Relaxed structures from a DFT study of these cases:
- an N dangling bond (backed by two Si) with added H near the interface of SiO2 on Si3N4
- an N dangling bond (backed by two Si) near the interface of SiO2 on Si3N4

They can include metastable forms and reference structures, such as a clean host or a free molecule. Learned potentials proposed many of the starting structures, and made any amorphous part.

A periodic cell (H10N81O75Si97, charge +1, net moment 2 μB), relaxed in r2SCAN:
263
Lattice="11.3 0 0 0 11.3 0 0.0291 0.0511 25.4063" pbc="T T T"
O 6.313 10.142 0.131
Si 6.886 8.623 0.23
N 1.81 6.471 0.326
Si 3.219 9.735 0.289
O 10.519 10.588 0.312
O 8.995 5.906 0.38
N 10.729 7.865 0.431
Si 9.646 2.251 0.666
O 5.001 5.937 0.796
N 4.199 8.371 0.802
O 11.093 2.949 0.929
N 1.683 9.27 0.862
Si 1.162 2.017 1.045
Si 6.125 4.806 1.077
N 3.78 11.149 1.079
N 8.313 3.092 1.267
Si 3.486 3.829 1.313
Si 5.513 10.916 1.264
Si 10.024 6.611 1.408
N 6.268 1.044 1.598
O 2.563 2.54 1.669
N 5.094 3.518 1.724
N 9.275 0.867 1.827
N 6.648 7.971 1.832
Si 1.544 6.131 1.943
Si 10.634 11.121 1.869
Si 7.781 1.591 2.047
N 11.223 5.507 1.988
N 0.679 0.89 2.217
N 2.735 4.966 2.331
Si 5.047 8.423 2.35
N 7.114 5.274 2.437
Si 1.317 9.19 2.557
Si 5.529 2.16 2.712
Si 8.051 3.882 2.776
N 5.214 10.059 2.793
Si 7.416 6.915 2.931
N 9.159 7.075 2.931
H 10.283 9.05 2.937
N 10.995 9.769 2.851
Si 3.763 11.022 2.87
N 1.518 7.545 3.059
N 7.092 2.54 3.395
Si 10.996 4.635 3.455
H 3.593 6.957 3.456
N 2.391 10.186 3.505
N 4.313 1.269 3.625
N 0.894 3.441 3.744
N 9.496 3.872 3.721
N 4.434 7.471 3.666
Si 0.711 1.713 3.82
Si 2.401 4.253 3.844
H 9.694 1.691 3.945
N 10.469 1.31 4.46
N 11.189 6.019 4.608
Si 9.689 6.71 4.574
N 6.854 7.288 4.605
N 2.446 5.682 4.733
Si 1.349 6.917 4.702
N 1.956 1.151 4.904
N 3.45 3.527 5.002
Si 3.531 1.857 5.093
Si 5.254 7.135 5.114
Si 1.882 10.725 5.077
H 7.431 2.388 5.184
N 8.522 5.509 5.278
Si 9.095 3.921 5.445
N 0.326 10.407 5.671
Si 10.273 0.31 5.771
N 8.075 2.642 5.944
N 9.264 7.79 5.862
Si 3.294 4.976 5.971
Si 7.815 6.829 5.979
N 4.862 5.678 6.058
N 1.835 7.703 6.205
N 3.073 10.146 6.226
N 8.909 10.681 6.276
H 5.54 10.573 6.467
N 10.256 4.32 6.591
N 5.038 8.211 6.559
N 4.193 1.512 6.671
Si 3.295 8.535 6.776
Si 9.307 9.095 6.901
Si 4.275 11.121 6.987
N 10.724 0.854 7.302
N 2.296 5.173 7.382
N 7.001 6.557 7.445
Si 0.357 10.651 7.375
Si 7.47 2.477 7.538
Si 5.801 5.258 7.473
N 6.057 3.537 7.632
Si 1.805 6.781 7.724
N 7.705 9.168 7.769
Si 7.991 10.912 7.765
N 6.786 0.862 7.914
Si 6.381 8.125 7.942
N 10.761 9.297 7.955
Si 4.66 2.543 8.08
N 1.621 0.224 8.154
N 0.537 3.181 8.215
Si 10.208 3.86 8.204
N 3.18 7.682 8.3
Si 0.503 1.51 8.402
N 8.906 2.741 8.518
Si 1.928 4.06 8.62
N 4.207 10.843 8.709
N 3.235 3.073 8.863
N 4.9 5.539 8.874
N 0.598 6.961 8.943
Si 5.658 0.376 9.246
N 8.878 11.197 9.204
Si 0.239 8.615 9.305
Si 2.584 10.981 9.448
N 10.171 4.93 9.546
Si 4.293 7.011 9.468
N 5.611 8.148 9.497
Si 9.389 1.506 9.616
H 5.236 4.964 9.64
N 5.086 1.87 9.701
N 1.707 9.538 9.864
N 11.083 1.317 9.976
N 1.672 4.81 10.161
H 9.374 4.792 10.153
Si 0.222 5.75 10.2
N 6.466 10.654 10.302
Si 3.554 2.304 10.42
N 2.406 1 10.677
Si 8.049 11.197 10.697
N 10.897 8.698 10.887
Si 5.852 9.161 10.88
N 8.423 1.601 11.008
N 3.824 6.502 11.038
H 8.773 7.081 11.035
Si 0.634 0.883 11.389
Si 2.891 5.018 11.357
Si 1.167 9.22 11.473
N 3.661 3.487 11.705
N 11.14 6.261 11.83
Si 9.951 7.561 11.769
O 7.032 8.755 11.947
N 4.443 9.192 11.922
N 8.697 10.768 12.246
Si 3.744 7.649 12.333
N 0.94 10.689 12.274
N 2.014 8.013 12.402
Si 9.071 1.184 12.52
N 10.773 1.612 12.607
O 2.195 5.41 12.779
O 5.6 4.759 12.918
Si 1.122 6.616 12.942
Si 7.429 9.953 13.025
N 6.076 11.077 13.041
Si 4.528 3.555 13.257
N 9.606 8.18 13.324
Si 4.595 10.264 13.336
H 10.19 8.984 13.538
O 3.247 11.149 13.533
O 5.408 2.258 13.588
O 8.036 1.64 13.707
N 4.643 7.063 13.752
Si 1.685 10.757 13.812
Si 6.006 5.976 13.912
O 7.451 6.771 13.891
Si 6.495 1.156 13.979
Si 0.112 1.905 14.148
O 1.217 3.073 14.17
O 0.81 6.884 14.518
Si 8.41 7.954 14.533
O 0.884 0.563 14.635
O 3.604 3.765 14.615
O 1.509 9.423 14.672
N 7.562 9.455 14.668
N 4.835 9.555 14.909
O 10.266 2.231 15.215
O 6.192 5.168 15.316
Si 4.504 7.925 15.252
Si 2.252 3.292 15.418
O 6.367 0.538 15.488
Si 1.513 8.02 15.465
Si 6.274 10.195 15.655
O 3.034 7.622 15.83
O 9.126 7.772 15.964
O 2.434 1.868 16.228
O 5.629 7.406 16.325
O 1.517 4.354 16.451
Si 6.33 5.974 16.712
Si 10.243 2.005 16.814
O 10.5 5.786 16.823
O 0.801 8.242 16.885
O 8.751 1.546 17.154
Si 9.306 6.791 17.237
O 0.089 0.968 17.257
O 7.824 6.107 17.327
O 6.152 9.954 17.26
Si 1.695 0.898 17.364
Si 0.209 4.666 17.412
O 1.972 10.574 17.469
O 10.581 3.366 17.584
O 5.467 5.136 17.747
Si 1.215 9.26 18.098
O 4.687 2.79 18.354
Si 7.974 1.789 18.542
O 7.281 3.255 18.578
Si 5.832 10.77 18.634
O 6.835 0.702 18.712
O 2.263 1.58 18.723
Si 5.802 3.908 18.729
O 9.674 7.511 18.656
O 11.092 9.718 18.732
O 4.374 0.159 18.762
O 0.605 5.124 18.897
Si 3.83 1.647 19.122
O 2.093 8.402 19.187
Si 9.982 8.851 19.539
O 9.056 1.499 19.701
O 8.563 9.581 19.769
O 6.032 9.839 19.951
O 5.735 4.609 20.178
O 3.843 6.563 20.201
Si 0.744 4.98 20.5
Si 2.512 7.472 20.471
O 3.936 2.12 20.662
O 1.841 3.81 20.72
O 1.324 6.445 20.941
Si 7.378 9.845 20.86
O 10.614 8.746 21.045
Si 4.84 5.61 21.078
Si 8.972 0.996 21.237
O 10.659 4.553 21.292
Si 3.139 3.245 21.502
O 7.672 11.328 21.498
O 10.245 0.07 21.604
O 2.895 8.461 21.71
O 8.958 2.414 22.029
O 3.988 4.55 21.971
O 5.803 6.529 21.975
O 7.29 8.709 22.016
Si 10.845 9.963 22.123
O 1.123 10.27 22.361
Si 10.045 3.55 22.453
O 2.669 2.45 22.805
Si 6.825 7.396 22.866
Si 2.194 9.21 22.945
O 11.283 2.667 22.987
O 8.106 6.481 23.279
O 10.136 9.458 23.486
Si 1.407 2.921 23.663
O 9.345 4.318 23.71
O 1.451 4.604 23.741
O 1.28 8.147 23.777
O 3.687 6.544 23.989
O 3.229 9.828 24.049
Si 8.34 5.359 24.437
N 6.126 7.779 24.39
Si 2.548 5.496 24.555
H 9.553 1.794 24.711
O 1.507 1.863 24.896
O 6.922 4.768 25.021
Si 4.71 7.166 25.118
Si 9.973 9.266 25.073
O 3.37 4.238 25.174
Si 1.083 7.987 25.366
O 8.458 8.888 25.361

A periodic cell (H10N81O75Si97, charge +1), relaxed in HSE06:
263
Lattice="11.3 0 0 0 11.3 0 0.0291 0.0511 25.4063" pbc="T T T"
O 8.451 8.8 0
O 6.351 10.094 0.19
N 1.847 6.479 0.347
Si 6.914 8.573 0.295
Si 3.251 9.697 0.324
O 9.031 5.886 0.401
O 10.506 10.58 0.351
N 10.75 7.862 0.477
Si 9.674 2.22 0.707
O 5.011 5.904 0.814
N 4.239 8.343 0.859
N 1.701 9.267 0.885
O 11.089 2.958 0.995
Si 1.155 2.031 1.114
Si 6.132 4.77 1.061
N 3.806 11.111 1.113
N 8.299 3.03 1.225
Si 3.498 3.807 1.33
Si 5.528 10.861 1.305
Si 10.057 6.589 1.436
N 6.271 0.999 1.617
O 2.565 2.531 1.724
N 5.109 3.48 1.715
N 9.301 0.86 1.935
N 6.702 7.931 1.912
Si 10.647 11.097 1.897
Si 7.776 1.555 2.043
N 11.281 5.52 1.996
Si 1.599 6.149 1.966
N 0.636 0.919 2.315
N 2.764 4.957 2.336
N 7.136 5.228 2.395
Si 5.095 8.383 2.419
Si 1.351 9.189 2.581
Si 5.537 2.132 2.717
Si 8.054 3.85 2.721
N 5.234 10.028 2.838
H 10.316 9.029 2.95
N 11.016 9.759 2.883
Si 3.789 11 2.906
Si 7.459 6.818 2.99
N 9.201 6.978 3.004
N 1.577 7.553 3.067
N 7.115 2.518 3.375
Si 11.029 4.68 3.457
H 3.847 6.759 3.547
N 2.395 10.204 3.525
N 4.33 1.253 3.645
N 9.502 3.917 3.629
H 9.772 1.444 3.79
N 0.91 3.481 3.779
N 4.58 7.426 3.755
Si 0.725 1.779 3.891
Si 2.44 4.266 3.858
N 10.354 1.627 4.624
N 11.287 6.021 4.63
N 2.545 5.701 4.714
Si 9.78 6.676 4.653
Si 1.452 6.933 4.708
N 7.027 6.901 4.707
N 1.959 1.174 4.927
N 3.464 3.525 5.003
Si 3.546 1.865 5.108
Si 1.894 10.74 5.103
H 7.357 2.153 5.184
Si 5.395 7.076 5.232
Si 9.295 3.318 5.253
N 0.294 10.496 5.638
N 8.902 5.229 5.691
Si 10.224 0.338 5.801
N 8.025 2.404 5.912
N 9.302 7.702 5.948
Si 3.349 4.985 5.982
N 4.912 5.617 6.105
Si 7.968 6.58 6.139
N 1.917 7.733 6.176
N 3.084 10.152 6.234
N 8.891 10.663 6.254
N 9.931 4.428 6.4
N 5.169 8.247 6.525
H 5.546 10.642 6.461
N 4.189 1.529 6.675
Si 3.435 8.52 6.753
Si 9.296 9.081 6.91
Si 4.279 11.138 6.987
N 10.681 0.899 7.299
N 2.304 5.208 7.351
Si 0.338 10.704 7.367
Si 7.432 2.442 7.524
Si 5.804 5.226 7.526
N 7.036 6.493 7.528
N 6.055 3.508 7.641
Si 1.866 6.834 7.706
N 7.733 9.152 7.782
Si 7.966 10.894 7.767
N 6.762 0.85 7.935
Si 6.375 8.115 7.88
N 10.769 9.333 7.916
N 0.464 3.274 8.047
N 1.593 0.304 8.118
Si 4.628 2.55 8.079
Si 10.14 3.952 8.075
N 3.224 7.706 8.282
Si 0.48 1.604 8.357
N 8.896 2.787 8.437
Si 1.883 4.095 8.559
N 4.177 10.871 8.708
N 3.165 3.065 8.822
N 4.893 5.508 8.917
N 0.621 7.008 8.892
N 8.889 11.233 9.171
Si 5.624 0.393 9.252
Si 0.247 8.648 9.264
N 10.132 5.033 9.404
Si 4.304 7.022 9.442
Si 2.55 11.03 9.414
N 5.634 8.145 9.47
Si 9.386 1.555 9.556
N 5.035 1.889 9.695
H 5.253 4.985 9.707
N 1.671 9.598 9.824
N 11.079 1.423 9.933
H 9.317 4.919 9.991
N 1.623 4.82 10.109
Si 0.2 5.799 10.121
N 6.462 10.671 10.28
Si 3.5 2.332 10.393
N 2.363 1.031 10.657
Si 8.043 11.237 10.657
N 10.879 8.722 10.837
Si 5.868 9.159 10.843
N 8.415 1.643 10.946
N 3.791 6.519 11.008
H 8.751 7.106 10.977
Si 0.612 0.924 11.345
Si 2.849 5.047 11.306
Si 1.139 9.258 11.428
N 3.611 3.516 11.671
Si 9.927 7.587 11.711
N 11.117 6.291 11.761
O 7.055 8.785 11.912
N 4.463 9.182 11.89
N 0.901 10.724 12.228
N 8.686 10.826 12.211
Si 3.723 7.662 12.296
N 1.993 8.055 12.36
Si 9.046 1.24 12.471
N 10.755 1.651 12.568
O 2.152 5.443 12.727
O 5.559 4.765 12.91
Si 1.091 6.656 12.884
Si 7.433 9.984 12.988
N 6.067 11.089 13.006
Si 4.476 3.567 13.225
N 9.576 8.197 13.271
Si 4.601 10.253 13.295
O 5.345 2.26 13.547
H 10.172 8.985 13.499
O 3.237 11.109 13.472
O 7.984 1.706 13.629
N 4.615 7.075 13.728
Si 1.67 10.772 13.751
Si 6.464 1.183 13.925
Si 5.972 5.988 13.892
O 7.414 6.788 13.866
Si 0.08 1.916 14.119
O 1.107 3.146 14.227
O 0.784 6.924 14.465
Si 8.388 7.967 14.489
O 0.936 0.621 14.569
O 3.542 3.763 14.576
O 1.438 9.462 14.636
N 7.564 9.48 14.631
N 4.844 9.567 14.877
O 10.195 2.103 15.177
Si 4.487 7.943 15.222
O 6.167 5.189 15.298
O 6.367 0.565 15.437
Si 2.206 3.325 15.42
Si 1.482 8.058 15.419
Si 6.275 10.225 15.613
O 3.005 7.675 15.776
O 9.112 7.77 15.917
O 2.401 1.907 16.236
O 5.583 7.409 16.317
O 1.525 4.404 16.471
Si 6.307 5.989 16.694
Si 10.223 1.976 16.781
O 10.495 5.824 16.843
O 0.802 8.271 16.86
O 8.75 1.524 17.192
Si 9.284 6.821 17.214
O 6.157 9.998 17.225
O 0.088 0.978 17.26
O 7.802 6.142 17.303
Si 1.693 0.914 17.366
Si 0.189 4.677 17.395
O 10.554 3.379 17.464
O 1.968 10.59 17.477
O 5.481 5.123 17.736
Si 1.222 9.263 18.087
O 4.697 2.796 18.404
Si 7.979 1.788 18.573
O 7.29 3.254 18.602
O 9.641 7.547 18.635
Si 5.842 10.774 18.622
O 6.841 0.703 18.743
O 2.276 1.58 18.725
Si 5.816 3.917 18.74
O 11.107 9.708 18.748
O 4.387 0.162 18.772
O 0.554 5.048 18.911
Si 3.835 1.642 19.142
O 2.099 8.393 19.175
Si 9.984 8.856 19.546
O 9.049 1.505 19.744
O 8.573 9.588 19.804
O 6.046 9.827 19.93
O 5.753 4.638 20.179
O 3.849 6.571 20.232
Si 0.734 4.953 20.506
Si 2.504 7.466 20.464
O 3.912 2.093 20.691
O 1.835 3.797 20.756
O 1.316 6.428 20.904
Si 7.369 9.838 20.87
Si 4.848 5.61 21.094
O 10.616 8.746 21.058
Si 8.964 0.98 21.269
O 10.661 4.531 21.321
Si 3.135 3.23 21.528
O 7.662 11.315 21.523
O 10.235 0.053 21.643
O 2.86 8.45 21.718
O 3.999 4.532 21.968
O 5.806 6.512 22.016
O 7.263 8.702 22.029
O 8.97 2.39 22.076
Si 10.845 9.949 22.148
O 1.119 10.261 22.406
Si 10.054 3.533 22.481
O 2.672 2.455 22.85
Si 6.831 7.387 22.892
O 11.292 2.665 23.038
Si 2.192 9.193 22.972
O 8.123 6.483 23.302
O 10.145 9.444 23.52
Si 1.415 2.925 23.711
O 9.354 4.308 23.73
O 1.458 4.605 23.784
O 1.275 8.137 23.806
O 3.711 6.528 24.021
O 3.245 9.777 24.082
N 6.153 7.75 24.438
Si 8.361 5.356 24.452
Si 2.567 5.489 24.583
H 9.64 1.692 24.777
O 1.496 1.881 24.963
O 6.942 4.758 25.018
Si 9.984 9.246 25.102
O 3.372 4.215 25.193
Si 4.73 7.147 25.154
Si 1.101 7.982 25.395

A periodic cell (H10N81O75Si97, net moment 1 μB), relaxed in HSE06:
263
Lattice="11.3 0 0 0 11.3 0 0.0291 0.0511 25.4063" pbc="T T T"
O 6.313 10.135 0.149
N 1.806 6.471 0.35
Si 6.878 8.616 0.255
Si 3.225 9.722 0.312
O 10.507 10.58 0.327
O 9.012 5.901 0.378
N 10.726 7.863 0.452
Si 9.646 2.243 0.69
O 5.009 5.919 0.803
N 4.206 8.363 0.822
O 11.091 2.944 0.939
N 1.685 9.267 0.878
Si 1.162 2.024 1.062
Si 6.136 4.792 1.092
N 3.786 11.137 1.095
N 8.31 3.085 1.283
Si 3.489 3.828 1.331
Si 5.515 10.902 1.288
Si 10.022 6.605 1.431
N 6.272 1.031 1.616
O 2.565 2.539 1.68
N 5.099 3.508 1.73
N 9.275 0.866 1.833
N 6.644 7.958 1.846
Si 10.634 11.122 1.883
N 11.222 5.503 2.003
Si 1.54 6.134 1.971
Si 7.781 1.587 2.064
N 0.682 0.886 2.218
N 2.728 4.961 2.338
N 7.123 5.267 2.441
Si 5.046 8.412 2.383
Si 1.321 9.191 2.575
Si 5.529 2.15 2.724
Si 8.05 3.877 2.793
N 5.215 10.052 2.807
N 9.157 7.068 2.938
N 10.998 9.769 2.857
Si 3.765 11.017 2.891
Si 7.41 6.907 2.961
H 10.288 9.053 2.957
N 1.512 7.547 3.07
N 7.092 2.533 3.405
Si 10.996 4.639 3.477
H 3.651 6.884 3.486
N 2.39 10.186 3.517
N 4.316 1.263 3.636
N 0.884 3.431 3.742
N 9.496 3.864 3.734
N 4.436 7.479 3.699
Si 0.714 1.703 3.828
Si 2.391 4.242 3.851
H 9.71 1.785 4.014
N 10.469 1.295 4.452
N 11.195 6.023 4.614
Si 9.69 6.707 4.586
N 6.86 7.287 4.604
N 2.444 5.673 4.725
Si 1.365 6.918 4.717
N 1.961 1.144 4.9
N 3.439 3.522 4.994
Si 3.527 1.86 5.103
Si 1.89 10.72 5.1
H 7.428 2.398 5.195
Si 5.263 7.18 5.172
N 8.535 5.514 5.28
Si 9.085 3.932 5.454
N 0.322 10.421 5.676
Si 10.271 0.31 5.776
N 9.264 7.794 5.861
N 8.071 2.652 5.952
Si 3.316 4.985 5.962
N 4.877 5.657 6.034
Si 7.812 6.831 5.976
N 1.869 7.703 6.199
N 3.067 10.147 6.244
N 8.907 10.687 6.272
H 5.546 10.664 6.443
N 5.075 8.274 6.544
N 10.258 4.32 6.594
N 4.175 1.533 6.681
Si 3.362 8.523 6.786
Si 9.288 9.098 6.902
Si 4.272 11.135 6.978
N 10.712 0.858 7.31
N 2.301 5.176 7.37
N 6.996 6.562 7.43
Si 0.346 10.654 7.38
Si 7.461 2.488 7.548
Si 5.792 5.271 7.45
N 6.058 3.543 7.643
Si 1.831 6.795 7.723
N 7.689 9.172 7.749
Si 7.971 10.907 7.751
N 6.783 0.876 7.922
Si 6.321 8.146 7.857
N 10.75 9.301 7.952
N 1.613 0.234 8.143
Si 4.661 2.553 8.081
N 0.538 3.185 8.216
Si 10.214 3.859 8.214
N 3.169 7.694 8.313
Si 0.503 1.517 8.397
N 8.908 2.748 8.516
Si 1.931 4.072 8.604
N 4.199 10.858 8.705
N 3.23 3.077 8.863
N 4.902 5.54 8.865
N 0.595 6.966 8.929
Si 5.648 0.385 9.238
N 8.871 11.19 9.187
Si 0.239 8.614 9.29
Si 4.29 7.02 9.435
Si 2.577 10.987 9.43
N 10.176 4.935 9.546
N 5.607 8.157 9.463
Si 9.393 1.491 9.585
H 5.278 4.994 9.631
N 5.075 1.875 9.703
N 1.684 9.561 9.857
N 11.079 1.311 9.966
N 1.678 4.823 10.147
H 9.387 4.792 10.158
Si 0.232 5.764 10.179
N 6.457 10.663 10.295
Si 3.542 2.307 10.406
N 2.393 1.004 10.67
Si 8.041 11.198 10.674
Si 5.86 9.151 10.84
N 10.897 8.691 10.879
N 8.427 1.595 10.983
N 3.838 6.5 11.022
H 8.781 7.059 11.029
Si 2.901 5.028 11.332
Si 0.638 0.874 11.364
Si 1.162 9.223 11.454
N 3.65 3.488 11.698
N 11.154 6.262 11.821
Si 9.959 7.551 11.754
O 7.042 8.757 11.915
N 4.464 9.175 11.908
N 8.696 10.772 12.227
Si 3.75 7.643 12.307
N 0.933 10.687 12.264
N 2.025 8.026 12.391
Si 9.07 1.183 12.491
N 10.775 1.603 12.591
O 2.211 5.425 12.762
O 5.591 4.746 12.925
Si 1.136 6.626 12.919
Si 7.432 9.949 12.994
N 6.08 11.068 13.027
Si 4.511 3.544 13.241
N 9.601 8.175 13.308
Si 4.607 10.243 13.308
H 10.174 8.986 13.513
O 3.256 11.118 13.509
O 5.392 2.248 13.578
O 8.025 1.65 13.668
N 4.646 7.059 13.742
Si 1.694 10.751 13.784
Si 6.494 1.154 13.947
Si 6 5.97 13.902
O 7.445 6.763 13.881
Si 0.105 1.889 14.131
O 1.161 3.098 14.204
O 0.824 6.893 14.5
Si 8.404 7.95 14.509
O 0.93 0.58 14.61
O 3.581 3.742 14.6
N 7.565 9.452 14.642
O 1.495 9.436 14.668
N 4.846 9.55 14.891
O 10.238 2.143 15.195
Si 4.511 7.923 15.233
O 6.193 5.17 15.31
Si 2.232 3.3 15.417
Si 1.52 8.03 15.445
O 6.381 0.539 15.46
Si 6.281 10.2 15.622
O 3.04 7.638 15.811
O 9.11 7.765 15.948
O 2.416 1.887 16.244
O 5.62 7.4 16.322
O 1.526 4.377 16.457
Si 6.327 5.974 16.701
Si 10.239 1.985 16.795
O 10.5 5.805 16.833
O 0.822 8.248 16.876
O 8.756 1.539 17.176
Si 9.295 6.801 17.228
O 6.159 9.972 17.234
O 0.091 0.972 17.272
O 7.818 6.111 17.323
Si 1.696 0.903 17.371
Si 0.205 4.671 17.395
O 10.572 3.373 17.51
O 1.969 10.581 17.483
O 5.479 5.122 17.736
Si 1.222 9.256 18.096
O 4.697 2.792 18.382
Si 7.981 1.785 18.559
O 7.287 3.249 18.597
O 9.653 7.522 18.648
Si 5.843 10.769 18.617
O 6.844 0.698 18.717
O 2.277 1.573 18.729
Si 5.813 3.912 18.735
O 11.098 9.698 18.736
O 4.39 0.162 18.761
O 0.581 5.081 18.896
Si 3.839 1.642 19.133
O 2.1 8.402 19.188
Si 9.98 8.847 19.545
O 9.053 1.496 19.723
O 8.566 9.579 19.783
O 6.042 9.833 19.93
O 5.749 4.634 20.171
O 3.843 6.571 20.215
Si 0.739 4.965 20.496
Si 2.506 7.472 20.474
O 3.928 2.107 20.675
O 1.845 3.809 20.723
O 1.316 6.436 20.91
Si 7.372 9.839 20.862
Si 4.845 5.616 21.081
O 10.607 8.743 21.051
Si 8.97 0.984 21.255
O 10.659 4.541 21.292
Si 3.138 3.242 21.507
O 7.665 11.321 21.503
O 10.235 0.053 21.624
O 2.868 8.452 21.722
O 8.969 2.401 22.045
O 3.999 4.54 21.955
O 5.8 6.529 21.986
O 7.268 8.705 22.015
Si 10.836 9.947 22.144
O 1.113 10.255 22.379
Si 10.047 3.549 22.464
O 2.666 2.46 22.814
Si 6.816 7.397 22.883
O 11.291 2.684 23.003
Si 2.184 9.199 22.971
O 8.096 6.482 23.288
O 10.132 9.444 23.505
Si 1.414 2.938 23.683
O 9.334 4.327 23.697
O 1.462 4.616 23.754
O 1.272 8.141 23.802
O 3.687 6.54 24.017
O 3.222 9.815 24.066
Si 8.34 5.361 24.448
N 6.121 7.777 24.404
Si 2.549 5.5 24.588
H 9.552 1.804 24.727
O 1.511 1.885 24.91
O 6.931 4.762 25.031
Si 4.714 7.159 25.145
Si 9.966 9.257 25.096
O 3.363 4.233 25.19
Si 1.079 7.986 25.394
O 8.449 8.878 25.368
